Relaxed crystal structures

CaCu3Ga2 (P6/mmm), relaxed in r2SCAN:
{"group": "P6/mmm", "cell": {"a": 5.261, "c": 3.985}, "sites": [["Ca", "1a", 0, 0, 0], ["Cu", "3g", 0.5, 0, 0.5], ["Ga", "2c", "1/3", "2/3", 0]]}

CaCu3Ga2 (Cmmm), relaxed in r2SCAN:
{"group": "Cmmm", "cell": {"a": 5.218, "b": 8.88, "c": 4.094}, "sites": [["Ca", "2a", 0, 0, 0], ["Cu", "4i", 0, 0.3367, 0], ["Cu", "2c", 0.5, 0, 0.5], ["Ga", "4f", 0.25, 0.25, 0.5]]}

Ca2Rh3Ga (R-3m), relaxed in r2SCAN:
{"group": "R-3m", "cell": {"a": 5.512, "c": 12.097}, "sites": [["Ca", "6c", 0, 0, 0.373], ["Rh", "9d", 0.5, 0, 0.5], ["Ga", "3a", 0, 0, 0]]}

Ca2Au3Ga2 (Cmcm), relaxed in r2SCAN:
{"group": "Cmcm", "cell": {"a": 4.235, "b": 19.255, "c": 7.352}, "sites": [["Ca", "4c", 0, 0.0539, 0.25], ["Ca", "4c", 0, 0.8457, 0.25], ["Au", "4c", 0, 0.2222, 0.25], ["Au", "8f", 0, 0.4337, 0.0555], ["Ga", "8f", 0, 0.3064, 0.5548]]}

Ca2Au3Ga2 (Cmcm), relaxed in PBEsol:
{"group": "Cmcm", "cell": {"a": 4.211, "b": 19.1, "c": 7.303}, "sites": [["Ca", "4c", 0, 0.0531, 0.25], ["Ca", "4c", 0, 0.8458, 0.25], ["Au", "4c", 0, 0.2222, 0.25], ["Au", "8f", 0, 0.4338, 0.057], ["Ga", "8f", 0, 0.3064, 0.5535]]}

Ca2Ga3Ge (Pmm2), relaxed in r2SCAN:
{"group": "Pmm2", "cell": {"a": 4.206, "b": 4.438, "c": 7.265}, "sites": [["Ca", "1a", 0, 0, 0], ["Ca", "1c", 0.5, 0, 0.4953], ["Ga", "1b", 0, 0.5, 0.3366], ["Ga", "1b", 0, 0.5, 0.668], ["Ga", "1d", 0.5, 0.5, 0.8262], ["Ge", "1d", 0.5, 0.5, 0.1613]]}

Ca2Ga3Ge (P3m1), relaxed in r2SCAN:
{"group": "P3m1", "cell": {"a": 4.197, "c": 8.913}, "sites": [["Ca", "1a", 0, 0, 0], ["Ca", "1a", 0, 0, 0.4855], ["Ga", "1b", "1/3", "2/3", 0.2472], ["Ga", "1c", "2/3", "1/3", 0.2413], ["Ga", "1b", "1/3", "2/3", 0.7073], ["Ge", "1c", "2/3", "1/3", 0.7739]]}
